Relaxed structures from a DFT study of these cases:
- gaseous AlF2Cl
- the reaction Al* + F* + HCl(g) → AlCl* + HF(g) at a top Al atom (originally bonded to 3 F and 3 O) on fluorinated α-Al2O3(0001), with 10.2 F per nm²
- the reaction AlCl* + 2 F* → Al vacancy + AlF2Cl(g) at a top Al atom (originally bonded to 3 F and 3 O) on fluorinated α-Al2O3(0001), with 10.2 F per nm²
- the reaction Al* + 3 F* → Al vacancy + AlF3(g) at a top Al atom (originally bonded to 3 F and 3 O) on fluorinated α-Al2O3(0001), with 10.2 F per nm²
- the reaction Al* + 3 F* + HCl(g) → Al vacancy + AlF2Cl(g) + HF(g) at a top Al atom (originally bonded to 3 F and 3 O) on fluorinated α-Al2O3(0001), with 10.2 F per nm²
- the reaction Al* + F* + SiCl4(g) → AlCl* + SiFCl3(g) at a top Al atom (originally bonded to 3 F and 3 O) on fluorinated α-Al2O3(0001), with 10.2 F per nm²
- the reaction Al* + 3 F* + SiCl4(g) → Al vacancy + AlF2Cl(g) + SiFCl3(g) at a top Al atom (originally bonded to 3 F and 3 O) on fluorinated α-Al2O3(0001), with 10.2 F per nm²
- a top Al atom (originally bonded to 3 F and 3 O) carrying 1 Cl (the surface has 1 F fewer) on fluorinated α-Al2O3(0001), with 10.2 F per nm²

They can include metastable forms and reference structures, such as a clean host or a free molecule. Learned potentials proposed many of the starting structures, and made any amorphous part.

A slab (Al55F25O70), relaxed in r2SCAN+rVV10 with the first 42 atoms held:
150
Lattice="12.5758 0 0 -6.2879 10.891 0 0 0 30" pbc="T T F"
F 8.126 1.446 6.001
F 3.639 3.002 6.001
F -0.848 4.56 6
F 7.23 6.113 6.001
F 2.74 7.672 6
F -1.755 9.225 6
F 6.331 10.783 6
Al 0.031 0.167 7.603
Al 8.114 1.724 7.604
Al 3.624 3.28 7.603
Al -0.867 4.836 7.604
Al 7.217 6.391 7.604
Al 2.726 7.947 7.604
Al -1.766 9.503 7.603
F 8.436 0.029 8.319
F 3.944 1.584 8.319
F -0.547 3.14 8.318
F 7.538 4.697 8.318
F 3.046 6.253 8.318
F -1.445 7.808 8.318
F 6.639 9.364 8.318
O 11.106 0.622 8.385
O 1.325 1.072 8.357
O 6.614 2.178 8.385
O 9.409 2.628 8.357
O 2.123 3.734 8.385
O 4.918 4.184 8.357
O -2.368 5.29 8.385
O 0.427 5.74 8.357
O 5.716 6.846 8.385
O -4.065 7.295 8.357
O 1.225 8.402 8.385
O 4.02 8.852 8.357
O -3.267 9.957 8.384
O -0.472 10.407 8.357
Al 5.508 1.033 9.221
Al 1.017 2.589 9.221
Al 9.102 4.145 9.221
Al 4.61 5.701 9.221
Al 0.118 7.257 9.221
Al -4.372 8.813 9.221
Al 3.712 10.369 9.221
Al 10.749 2.018 9.55
Al 1.774 5.134 9.539
Al -2.723 6.697 9.539
Al 5.359 8.258 9.535
Al 0.864 9.807 9.542
Al 2.662 0.472 9.551
Al 6.243 3.576 9.551
O 6.984 7.904 10.448
O 4.297 0.108 10.465
O 6.813 0.514 10.485
O 9.599 0.927 10.497
O -0.214 1.674 10.462
O 2.325 2.085 10.479
O 5.121 2.451 10.481
O 7.878 3.216 10.481
O 10.396 3.655 10.499
O 0.637 4.01 10.461
O 3.401 4.779 10.462
O 5.946 5.193 10.5
O 8.698 5.569 10.477
O -1.113 6.305 10.489
O 1.423 6.745 10.484
O 4.231 7.127 10.467
O -3.063 8.294 10.476
O -0.272 8.67 10.466
O 2.499 9.446 10.466
O 5.01 9.875 10.485
O -4.759 10.237 10.465
Al 0.016 0.021 11.327
Al 8.051 1.552 11.339
Al 3.598 3.111 11.327
Al -0.846 4.64 11.307
Al 7.193 6.296 11.29
Al 2.718 7.785 11.287
Al -1.792 9.344 11.287
Al 8.968 4.155 11.715
Al 0.884 2.582 11.837
Al 4.487 5.677 11.819
Al -0.015 7.236 11.81
Al -4.49 8.835 11.83
Al 3.61 10.383 11.804
Al 5.342 1.034 11.859
O 8.367 0.128 12.646
O 1.097 0.95 12.616
O 2.18 3.622 12.629
O 4.705 4.043 12.625
O 0.198 5.585 12.643
O 2.977 6.361 12.64
O 5.793 6.715 12.606
O 8.291 7.151 12.636
O -1.506 7.91 12.641
O 1.289 8.274 12.608
O 6.552 9.466 12.604
O -3.168 9.844 12.593
O 11.168 0.496 12.665
O 3.838 1.666 12.676
O 6.675 2.01 12.664
O -0.632 3.248 12.661
O -2.418 5.151 12.75
O 3.809 8.72 12.671
O -0.68 10.265 12.672
O 9.177 2.619 12.753
O 7.566 4.72 12.831
Al 0.928 9.853 13.503
Al 1.853 5.212 13.583
Al -2.648 6.839 13.617
Al 5.467 8.355 13.566
Al 2.635 0.534 13.666
Al 10.817 2.054 13.743
Al 6.215 3.609 13.708
Al 3.513 3.085 13.935
Al -0.948 4.671 13.917
Al 7.056 6.256 13.924
Al 2.603 7.749 13.883
Al -1.89 9.349 13.87
Al 7.991 1.532 13.985
Al -6.271 10.884 13.958
Al 8.92 4.04 14.312
F 6.921 0.317 14.702
O 3.172 4.649 14.749
O 1.475 6.644 14.718
O 6.78 7.78 14.733
O -2.983 8.236 14.732
O -4.752 10.403 14.738
F -2.208 10.839 14.715
O 9.54 1.094 14.805
O -0.37 1.521 14.806
O 2.397 1.998 14.772
F 5.04 2.708 14.755
O 7.601 3.051 14.811
O -2.061 3.577 14.775
F 0.593 4.127 14.813
O 5.951 5.136 14.754
F 8.65 5.739 14.85
O -1.281 6.214 14.752
F 4.147 7.239 14.804
F -0.319 8.826 14.777
O 2.249 9.273 14.762
O 5.112 9.738 14.765
Al 3.556 10.341 15.049
Al 4.449 5.539 15.533
Al -0.009 7.127 15.508
Al -4.521 8.809 15.453
Al 0.916 2.41 15.565
F 4.384 5.826 17.138
F 0.022 7.428 17.11
F -4.528 8.759 17.095
F 0.852 2.747 17.161

A slab (Al55F25O70), relaxed in r2SCAN+rVV10 with the first 42 atoms held:
150
Lattice="12.5758 0 0 -6.2879 10.891 0 0 0 30" pbc="T T F"
F 8.126 1.446 6.001
F 3.639 3.002 6.001
F -0.848 4.56 6
F 7.23 6.113 6.001
F 2.74 7.672 6
F -1.755 9.225 6
F 6.331 10.783 6
Al 0.031 0.167 7.603
Al 8.114 1.724 7.604
Al 3.624 3.28 7.603
Al -0.867 4.836 7.604
Al 7.217 6.391 7.604
Al 2.726 7.947 7.604
Al -1.766 9.503 7.603
F 8.436 0.029 8.319
F 3.944 1.584 8.319
F -0.547 3.14 8.318
F 7.538 4.697 8.318
F 3.046 6.253 8.318
F -1.445 7.808 8.318
F 6.639 9.364 8.318
O 11.106 0.622 8.385
O 1.325 1.072 8.357
O 6.614 2.178 8.385
O 9.409 2.628 8.357
O 2.123 3.734 8.385
O 4.918 4.184 8.357
O -2.368 5.29 8.385
O 0.427 5.74 8.357
O 5.716 6.846 8.385
O -4.065 7.295 8.357
O 1.225 8.402 8.385
O 4.02 8.852 8.357
O -3.267 9.957 8.384
O -0.472 10.407 8.357
Al 5.508 1.033 9.221
Al 1.017 2.589 9.221
Al 9.102 4.145 9.221
Al 4.61 5.701 9.221
Al 0.118 7.257 9.221
Al -4.372 8.813 9.221
Al 3.712 10.369 9.221
Al 1.774 5.135 9.54
Al -2.721 6.696 9.538
Al 5.355 8.258 9.537
Al 0.869 9.808 9.542
Al 2.661 0.474 9.551
Al 10.748 2.018 9.55
Al 6.243 3.574 9.551
O 4.289 0.102 10.474
O 6.803 0.517 10.481
O 9.601 0.931 10.493
O -0.207 1.678 10.456
O 2.326 2.083 10.479
O 5.117 2.45 10.478
O 7.879 3.22 10.478
O 10.397 3.659 10.496
O 0.639 4.012 10.461
O 3.399 4.777 10.462
O 5.943 5.191 10.502
O 8.698 5.578 10.484
O -1.115 6.308 10.492
O 1.423 6.745 10.482
O 4.232 7.12 10.463
O 6.99 7.897 10.456
O -3.066 8.296 10.486
O -0.275 8.67 10.464
O 2.498 9.449 10.457
O 5.021 9.87 10.482
O -4.759 10.234 10.47
Al 0.008 0.028 11.328
Al 8.05 1.551 11.34
Al 3.596 3.111 11.325
Al -0.844 4.637 11.309
Al 7.186 6.283 11.295
Al 2.719 7.792 11.287
Al -1.783 9.344 11.286
Al 8.97 4.152 11.712
Al 0.878 2.583 11.841
Al 4.478 5.679 11.821
Al -0.005 7.235 11.81
Al -4.492 8.833 11.798
Al 3.605 10.389 11.83
Al 5.353 1.034 11.858
O 8.353 0.149 12.608
O 11.196 0.506 12.625
O 1.102 0.943 12.618
O 2.179 3.622 12.631
O 4.7 4.041 12.626
O 0.2 5.587 12.645
O 2.976 6.362 12.643
O 5.791 6.721 12.617
O -1.507 7.913 12.649
O 1.283 8.274 12.6
O 3.801 8.704 12.623
O 6.579 9.441 12.64
O -3.186 9.828 12.634
O 3.841 1.662 12.674
O 6.674 2.016 12.661
O -0.632 3.251 12.662
O -2.415 5.15 12.743
O 8.293 7.172 12.68
O -0.674 10.262 12.677
O 9.178 2.639 12.756
O 7.554 4.732 12.812
Al 0.984 9.865 13.512
Al 2.633 0.562 13.645
Al 1.858 5.225 13.581
Al -2.623 6.811 13.601
Al 5.395 8.374 13.564
Al 6.216 3.581 13.703
Al 10.788 2.024 13.771
Al 3.512 3.094 13.934
Al -0.941 4.653 13.918
Al 7.035 6.218 13.912
Al 2.598 7.784 13.893
Al -1.837 9.362 13.866
Al 12.519 0 13.959
Al 8.021 1.503 14.004
Al 8.925 4.015 14.313
F 6.902 0.322 14.69
O -1.279 6.21 14.743
O 1.481 6.649 14.724
O 2.271 9.308 14.714
O 5.067 9.742 14.712
F -2.233 10.825 14.727
O 9.562 1.041 14.75
O -0.365 1.534 14.803
O 2.398 1.999 14.767
F 5.033 2.697 14.755
O 7.6 3.04 14.805
O -2.057 3.576 14.784
F 0.592 4.13 14.829
O 3.166 4.649 14.755
O 5.944 5.114 14.753
F 8.646 5.727 14.842
F 4.156 7.234 14.789
O 6.746 7.73 14.795
O -2.948 8.228 14.775
F -0.332 8.817 14.806
O -4.784 10.451 14.788
Al -4.535 8.804 15.048
Al 3.554 10.332 15.449
Al 4.444 5.537 15.531
Al -0.002 7.12 15.512
Al 0.916 2.416 15.564
F 4.431 5.818 17.138
F -0.068 7.361 17.123
F 3.582 10.251 17.09
F 0.9 2.703 17.171

A slab (Al55F25O70), relaxed in r2SCAN+rVV10 with the first 42 atoms held:
150
Lattice="12.5758 0 0 -6.2879 10.891 0 0 0 30" pbc="T T F"
F 8.126 1.446 6.001
F 3.639 3.002 6.001
F -0.848 4.56 6
F 7.23 6.113 6.001
F 2.74 7.672 6
F -1.755 9.225 6
F 6.331 10.783 6
Al 0.031 0.167 7.603
Al 8.114 1.724 7.604
Al 3.624 3.28 7.603
Al -0.867 4.836 7.604
Al 7.217 6.391 7.604
Al 2.726 7.947 7.604
Al -1.766 9.503 7.603
F 8.436 0.029 8.319
F 3.944 1.584 8.319
F -0.547 3.14 8.318
F 7.538 4.697 8.318
F 3.046 6.253 8.318
F -1.445 7.808 8.318
F 6.639 9.364 8.318
O 11.106 0.622 8.385
O 1.325 1.072 8.357
O 6.614 2.178 8.385
O 9.409 2.628 8.357
O 2.123 3.734 8.385
O 4.918 4.184 8.357
O -2.368 5.29 8.385
O 0.427 5.74 8.357
O 5.716 6.846 8.385
O -4.065 7.295 8.357
O 1.225 8.402 8.385
O 4.02 8.852 8.357
O -3.267 9.957 8.384
O -0.472 10.407 8.357
Al 5.508 1.033 9.221
Al 1.017 2.589 9.221
Al 9.102 4.145 9.221
Al 4.61 5.701 9.221
Al 0.118 7.257 9.221
Al -4.372 8.813 9.221
Al 3.712 10.369 9.221
Al 10.758 2.032 9.541
Al 6.246 3.586 9.549
Al 1.766 5.13 9.541
Al -2.732 6.689 9.537
Al 5.369 8.252 9.54
Al 0.866 9.808 9.532
Al 2.663 0.475 9.551
O 4.311 0.108 10.477
O 6.824 0.523 10.495
O 9.61 0.899 10.469
O -0.21 1.669 10.465
O 2.331 2.087 10.479
O 5.13 2.453 10.495
O 7.867 3.232 10.464
O 10.405 3.645 10.472
O 0.626 4.011 10.468
O 3.392 4.783 10.464
O 5.918 5.202 10.483
O 8.706 5.57 10.47
O -1.099 6.328 10.463
O 1.424 6.741 10.472
O 4.228 7.134 10.468
O 6.988 7.892 10.461
O -3.063 8.293 10.474
O -0.267 8.692 10.477
O 2.494 9.445 10.48
O 5.013 9.871 10.492
O -4.753 10.235 10.467
Al 0.028 0.023 11.325
Al 8.098 1.589 11.254
Al 3.595 3.123 11.333
Al -0.89 4.654 11.303
Al 7.193 6.243 11.311
Al 2.719 7.765 11.275
Al -1.808 9.337 11.277
Al 0.881 2.599 11.833
Al 8.96 4.192 11.822
Al 4.494 5.687 11.823
Al -0.028 7.205 11.79
Al -4.493 8.823 11.831
Al 3.627 10.38 11.786
Al 5.358 1.064 11.866
O 1.094 0.961 12.617
O 9.223 2.535 12.577
O 2.184 3.624 12.633
O 4.702 4.054 12.63
O -2.31 5.208 12.624
O 0.217 5.59 12.644
O 2.982 6.368 12.648
O 5.769 6.749 12.621
O 8.305 7.16 12.644
O -1.485 7.936 12.642
O 1.3 8.225 12.562
O 6.553 9.478 12.608
O -3.151 9.85 12.592
O 8.351 0.149 12.673
O 11.152 0.498 12.675
O 3.85 1.671 12.687
O 6.69 2.02 12.724
O -0.635 3.249 12.668
O 7.446 4.807 12.678
O 3.788 8.741 12.696
O -0.637 10.324 12.748
Al 0.965 9.777 13.315
Al 1.843 5.216 13.585
Al -2.652 6.816 13.595
Al 5.477 8.355 13.571
Al 2.635 0.547 13.667
Al 10.826 2.105 13.693
Al 6.26 3.682 13.69
Al 8.163 1.764 13.806
Al 3.534 3.101 13.942
Al -0.998 4.687 13.888
Al 7.089 6.248 13.91
Al 2.604 7.753 13.891
Al -1.892 9.344 13.885
Al 0.011 0.004 13.961
O 10.466 3.591 14.748
O 1.468 6.672 14.724
O 6.787 7.781 14.732
O -2.984 8.226 14.726
O 2.151 9.367 14.702
O -4.753 10.412 14.735
F -2.203 10.841 14.73
O 9.489 1.143 14.812
O -0.39 1.539 14.795
O 2.404 2.012 14.773
F 5.081 2.742 14.75
O 7.669 3.121 14.792
F 0.573 4.14 14.8
O 3.173 4.665 14.754
O 5.966 5.16 14.769
F 8.658 5.701 14.824
O -1.296 6.215 14.754
F 4.117 7.272 14.839
F -0.322 8.857 14.788
O 5.087 9.75 14.765
Al 3.527 10.379 14.955
Al 0.909 2.428 15.548
Al 4.454 5.553 15.539
Al -0.029 7.139 15.506
Al -4.518 8.81 15.451
Al 8.975 4.013 15.552
F 0.841 2.749 17.146
F 4.384 5.828 17.145
F 0.012 7.453 17.104
F -4.517 8.79 17.093
F 8.955 4.221 17.167

A slab (Al55F25O70), relaxed in r2SCAN+rVV10 with the first 42 atoms held:
150
Lattice="12.5758 0 0 -6.2879 10.891 0 0 0 30" pbc="T T F"
F 8.126 1.446 6.001
F 3.639 3.002 6.001
F -0.848 4.56 6
F 7.23 6.113 6.001
F 2.74 7.672 6
F -1.755 9.225 6
F 6.331 10.783 6
Al 0.031 0.167 7.603
Al 8.114 1.724 7.604
Al 3.624 3.28 7.603
Al -0.867 4.836 7.604
Al 7.217 6.391 7.604
Al 2.726 7.947 7.604
Al -1.766 9.503 7.603
F 8.436 0.029 8.319
F 3.944 1.584 8.319
F -0.547 3.14 8.318
F 7.538 4.697 8.318
F 3.046 6.253 8.318
F -1.445 7.808 8.318
F 6.639 9.364 8.318
O 11.106 0.622 8.385
O 1.325 1.072 8.357
O 6.614 2.178 8.385
O 9.409 2.628 8.357
O 2.123 3.734 8.385
O 4.918 4.184 8.357
O -2.368 5.29 8.385
O 0.427 5.74 8.357
O 5.716 6.846 8.385
O -4.065 7.295 8.357
O 1.225 8.402 8.385
O 4.02 8.852 8.357
O -3.267 9.957 8.384
O -0.472 10.407 8.357
Al 5.508 1.033 9.221
Al 1.017 2.589 9.221
Al 9.102 4.145 9.221
Al 4.61 5.701 9.221
Al 0.118 7.257 9.221
Al -4.372 8.813 9.221
Al 3.712 10.369 9.221
Al 10.758 2.031 9.541
Al 6.248 3.589 9.549
Al 1.767 5.135 9.542
Al -2.732 6.683 9.528
Al 5.362 8.252 9.543
Al 0.868 9.808 9.532
Al 2.662 0.474 9.554
O -3.071 8.275 10.45
O 4.313 0.103 10.488
O 6.806 0.526 10.504
O 9.614 0.902 10.457
O -0.192 1.669 10.471
O 2.335 2.081 10.498
O 5.127 2.459 10.492
O 7.865 3.231 10.46
O 10.411 3.642 10.462
O 0.632 4.009 10.466
O 3.392 4.791 10.461
O 5.916 5.209 10.492
O 8.705 5.568 10.466
O -1.096 6.331 10.458
O 1.427 6.749 10.47
O 4.232 7.131 10.468
O 6.98 7.895 10.478
O -0.275 8.705 10.478
O 2.492 9.451 10.462
O 5.026 9.863 10.502
O -4.77 10.235 10.469
Al 0.017 0.031 11.334
Al 8.106 1.584 11.254
Al 3.607 3.151 11.324
Al -0.886 4.653 11.296
Al 7.196 6.233 11.327
Al 2.723 7.78 11.283
Al -1.833 9.308 11.263
Al 0.882 2.603 11.845
Al 8.949 4.185 11.813
Al 4.497 5.721 11.838
Al -0.017 7.211 11.79
Al -4.513 8.804 11.796
Al 3.608 10.382 11.815
Al 5.392 1.063 11.861
O -3.168 9.815 12.514
O 8.324 0.175 12.603
O 11.172 0.526 12.614
O 9.211 2.546 12.569
O 2.194 3.632 12.633
O 4.702 4.08 12.639
O -2.298 5.183 12.596
O 0.228 5.586 12.629
O 8.317 7.157 12.631
O -1.481 7.939 12.63
O 1.28 8.25 12.552
O 3.773 8.725 12.643
O 1.104 0.934 12.677
O 3.894 1.69 12.686
O 6.684 2.045 12.722
O -0.635 3.242 12.665
O 7.446 4.823 12.676
O 2.98 6.385 12.653
O 5.778 6.787 12.664
O 6.61 9.508 12.729
O -0.672 10.377 12.895
Al 0.983 9.816 13.316
Al 2.704 0.632 13.532
Al -2.607 6.747 13.541
Al 1.849 5.256 13.581
Al 5.424 8.38 13.628
Al 10.757 2.106 13.7
Al 6.271 3.711 13.697
Al 8.155 1.749 13.807
Al -0.98 4.652 13.882
Al 7.123 6.304 13.94
Al 2.589 7.827 13.902
Al -1.931 9.32 13.928
Al 12.359 0.03 13.976
Al 3.53 3.142 13.951
O 9.49 1.112 14.738
O 2.378 2.009 14.725
O 10.45 3.598 14.743
O -1.264 6.174 14.721
O 1.471 6.7 14.719
O -2.953 8.032 14.726
O 2.103 9.413 14.668
O 4.9 9.766 14.689
O -0.426 1.585 14.78
F 5.069 2.775 14.762
O 7.655 3.114 14.794
F 0.581 4.144 14.807
O 3.168 4.689 14.766
O 5.981 5.21 14.78
F 8.65 5.662 14.814
F 4.142 7.291 14.826
O 6.904 7.9 14.757
O -3.026 10.419 14.832
F -0.422 8.823 14.889
Al -4.309 9.038 15.078
F -5.362 10.416 15.335
Al 3.422 10.392 15.426
Al 0.896 2.445 15.524
Al 4.455 5.576 15.545
Al -0.038 7.123 15.514
Al 8.963 3.995 15.561
F 0.905 2.706 17.133
F -0.065 7.294 17.135
F 3.349 10.311 17.062
F 8.943 4.253 17.17
F 4.41 5.839 17.152

A slab (Al55F25O70), relaxed in r2SCAN+rVV10 with the first 42 atoms held:
150
Lattice="12.5758 0 0 -6.2879 10.891 0 0 0 30" pbc="T T F"
F 8.126 1.446 6.001
F 3.639 3.002 6.001
F -0.848 4.56 6
F 7.23 6.113 6.001
F 2.74 7.672 6
F -1.755 9.225 6
F 6.331 10.783 6
Al 0.031 0.167 7.603
Al 8.114 1.724 7.604
Al 3.624 3.28 7.603
Al -0.867 4.836 7.604
Al 7.217 6.391 7.604
Al 2.726 7.947 7.604
Al -1.766 9.503 7.603
F 8.436 0.029 8.319
F 3.944 1.584 8.319
F -0.547 3.14 8.318
F 7.538 4.697 8.318
F 3.046 6.253 8.318
F -1.445 7.808 8.318
F 6.639 9.364 8.318
O 11.106 0.622 8.385
O 1.325 1.072 8.357
O 6.614 2.178 8.385
O 9.409 2.628 8.357
O 2.123 3.734 8.385
O 4.918 4.184 8.357
O -2.368 5.29 8.385
O 0.427 5.74 8.357
O 5.716 6.846 8.385
O -4.065 7.295 8.357
O 1.225 8.402 8.385
O 4.02 8.852 8.357
O -3.267 9.957 8.384
O -0.472 10.407 8.357
Al 5.508 1.033 9.221
Al 1.017 2.589 9.221
Al 9.102 4.145 9.221
Al 4.61 5.701 9.221
Al 0.118 7.257 9.221
Al -4.372 8.813 9.221
Al 3.712 10.369 9.221
Al 10.759 2.034 9.538
Al 6.248 3.594 9.547
Al 1.769 5.137 9.541
Al -2.734 6.682 9.535
Al 5.364 8.249 9.545
Al 0.864 9.802 9.533
Al 2.664 0.473 9.551
O 7.869 3.235 10.449
O -3.072 8.277 10.444
O 4.315 0.1 10.487
O 6.812 0.516 10.499
O 9.609 0.898 10.459
O -0.194 1.667 10.47
O 2.337 2.084 10.498
O 5.127 2.457 10.482
O 10.415 3.64 10.464
O 0.634 4.01 10.463
O 3.395 4.793 10.46
O 5.919 5.212 10.494
O 8.708 5.566 10.473
O -1.097 6.332 10.46
O 1.426 6.748 10.471
O 4.232 7.133 10.47
O 6.976 7.898 10.477
O -0.276 8.703 10.484
O 2.49 9.45 10.472
O 5.021 9.867 10.506
O -4.77 10.237 10.466
Al 8.097 1.594 11.215
Al 0.022 0.029 11.324
Al 3.617 3.159 11.323
Al -0.884 4.661 11.301
Al 7.199 6.235 11.348
Al 2.719 7.768 11.286
Al -1.837 9.298 11.268
Al 5.382 1.058 11.849
Al 0.905 2.61 11.827
Al 8.954 4.192 11.831
Al 4.51 5.72 11.846
Al -0.036 7.213 11.807
Al -4.515 8.8 11.796
Al 3.6 10.365 11.809
O -3.176 9.822 12.509
O 11.148 0.53 12.622
O 9.222 2.52 12.559
O -0.61 3.25 12.643
O 2.202 3.638 12.628
O 4.71 4.078 12.643
O -2.283 5.171 12.608
O 0.232 5.589 12.637
O 8.31 7.175 12.619
O -1.499 7.935 12.645
O 1.281 8.247 12.565
O 3.776 8.723 12.649
O 8.328 0.159 12.653
O 1.098 0.937 12.667
O 3.893 1.694 12.677
O 6.685 2.047 12.667
O 7.447 4.806 12.677
O 2.986 6.385 12.655
O 5.784 6.78 12.677
O 6.597 9.518 12.726
O -0.676 10.384 12.888
Al 0.953 9.788 13.357
Al 2.704 0.639 13.52
Al 10.822 2.129 13.584
Al 1.85 5.259 13.584
Al -2.664 6.705 13.637
Al 5.433 8.37 13.635
Al 8.116 1.691 13.727
Al 6.302 3.711 13.724
Al 3.541 3.147 13.944
Al -0.995 4.66 13.904
Al 2.605 7.827 13.905
Al -1.941 9.321 13.915
Al 12.366 0.019 13.971
Al 7.164 6.294 13.98
O 2.376 2.018 14.711
O 10.492 3.532 14.73
F 8.694 5.766 14.71
O -1.242 6.176 14.748
O 1.489 6.707 14.73
O 2.122 9.423 14.688
O 4.883 9.786 14.69
O -0.433 1.574 14.756
F 5.076 2.763 14.754
O 7.65 3.002 14.802
F 0.586 4.14 14.802
O 3.175 4.69 14.767
O 5.995 5.2 14.794
F 4.158 7.296 14.828
O 6.906 7.921 14.759
O -2.925 8.066 14.764
F -0.377 8.849 14.845
O -3.026 10.44 14.82
O 9.422 1.217 14.893
Al -4.3 9.05 15.091
F -5.366 10.423 15.342
Al 0.89 2.44 15.504
Al 4.468 5.571 15.545
Al -0.021 7.138 15.514
Al 3.422 10.393 15.457
Al 9.165 2.988 15.714
F 0.864 2.675 17.117
F 4.408 5.854 17.149
F -0.042 7.383 17.127
F 3.367 10.358 17.092
F 9.166 3.154 17.332

A slab (Al55F25O70), relaxed in r2SCAN+rVV10 with the first 42 atoms held:
150
Lattice="12.5758 0 0 -6.2879 10.891 0 0 0 30" pbc="T T F"
F 8.126 1.446 6.001
F 3.639 3.002 6.001
F -0.848 4.56 6
F 7.23 6.113 6.001
F 2.74 7.672 6
F -1.755 9.225 6
F 6.331 10.783 6
Al 0.031 0.167 7.603
Al 8.114 1.724 7.604
Al 3.624 3.28 7.603
Al -0.867 4.836 7.604
Al 7.217 6.391 7.604
Al 2.726 7.947 7.604
Al -1.766 9.503 7.603
F 8.436 0.029 8.319
F 3.944 1.584 8.319
F -0.547 3.14 8.318
F 7.538 4.697 8.318
F 3.046 6.253 8.318
F -1.445 7.808 8.318
F 6.639 9.364 8.318
O 11.106 0.622 8.385
O 1.325 1.072 8.357
O 6.614 2.178 8.385
O 9.409 2.628 8.357
O 2.123 3.734 8.385
O 4.918 4.184 8.357
O -2.368 5.29 8.385
O 0.427 5.74 8.357
O 5.716 6.846 8.385
O -4.065 7.295 8.357
O 1.225 8.402 8.385
O 4.02 8.852 8.357
O -3.267 9.957 8.384
O -0.472 10.407 8.357
Al 5.508 1.033 9.221
Al 1.017 2.589 9.221
Al 9.102 4.145 9.221
Al 4.61 5.701 9.221
Al 0.118 7.257 9.221
Al -4.372 8.813 9.221
Al 3.712 10.369 9.221
Al 2.658 0.479 9.539
Al 10.751 2.029 9.541
Al 6.25 3.585 9.547
Al 1.766 5.135 9.543
Al -2.725 6.687 9.545
Al 5.358 8.247 9.547
Al 0.879 9.807 9.532
O 4.286 0.118 10.45
O -0.21 1.673 10.441
O 6.816 0.536 10.475
O 9.611 0.892 10.466
O 2.333 2.085 10.475
O 5.124 2.456 10.492
O 7.866 3.232 10.464
O 10.402 3.648 10.468
O 0.624 4.012 10.465
O 3.39 4.782 10.462
O 5.917 5.197 10.486
O 8.709 5.581 10.481
O -1.1 6.329 10.471
O 1.428 6.744 10.485
O 4.23 7.121 10.473
O 7.003 7.881 10.477
O -3.055 8.316 10.511
O -0.259 8.679 10.458
O 2.489 9.441 10.48
O 5.022 9.853 10.483
O -4.746 10.232 10.489
Al -1.748 9.372 11.231
Al -0.011 0.023 11.311
Al 8.103 1.576 11.263
Al 3.589 3.136 11.316
Al -0.897 4.653 11.311
Al 7.188 6.226 11.316
Al 2.726 7.771 11.316
Al 5.382 1.072 11.828
Al 0.855 2.621 11.81
Al 8.969 4.17 11.822
Al 4.484 5.687 11.836
Al 0.008 7.181 11.81
Al -4.486 8.81 11.811
Al 3.59 10.365 11.837
O 8.302 0.15 12.641
O 11.18 0.48 12.625
O 1.053 0.965 12.565
O 9.216 2.52 12.566
O 2.2 3.591 12.624
O 4.709 4.033 12.627
O -2.304 5.185 12.626
O 0.226 5.555 12.638
O 5.784 6.743 12.64
O 1.266 8.234 12.611
O 3.779 8.703 12.648
O -0.678 10.298 12.587
O 3.868 1.625 12.688
O 6.685 2.011 12.731
O -0.653 3.223 12.652
O 7.458 4.81 12.675
O 2.975 6.353 12.665
O 8.342 7.196 12.726
O -1.459 7.896 12.674
O 6.586 9.444 12.657
O -3.142 9.88 12.712
Al 0.957 9.803 13.424
Al 2.525 0.615 13.482
Al 1.857 5.199 13.606
Al -2.581 6.742 13.65
Al 5.387 8.351 13.58
Al 10.808 2.044 13.716
Al 6.285 3.646 13.693
Al 8.198 1.709 13.815
Al -1.754 9.263 13.801
Al 3.567 3.082 13.931
Al -0.979 4.626 13.892
Al 7.09 6.21 13.911
Al 2.536 7.762 13.967
Al 6.21 10.864 13.967
O 9.54 1.067 14.742
O 2.463 1.935 14.734
F 5.102 2.692 14.743
F 0.626 4.026 14.734
O 2.207 9.37 14.688
O 5.05 9.733 14.729
O -4.72 10.461 14.74
O -0.354 1.523 14.778
O 7.695 3.093 14.784
O 10.476 3.546 14.754
O 3.197 4.614 14.763
O 5.975 5.127 14.769
F 8.68 5.706 14.817
O -1.27 6.142 14.771
O 1.471 6.592 14.767
F 4.14 7.243 14.815
O 6.781 7.737 14.801
O -2.865 8.282 14.803
F -0.351 9.655 14.775
Al -4.486 8.802 15.023
Al 3.523 10.346 15.433
Al 4.458 5.531 15.542
Al 0.961 2.372 15.553
Al 8.999 3.969 15.566
Al 0.069 6.566 15.911
F -0.223 8.01 16.649
F 0.236 5.27 16.927
F 4.441 5.815 17.145
F 3.516 10.294 17.071
F 1.045 2.413 17.176
F 8.918 4.323 17.153
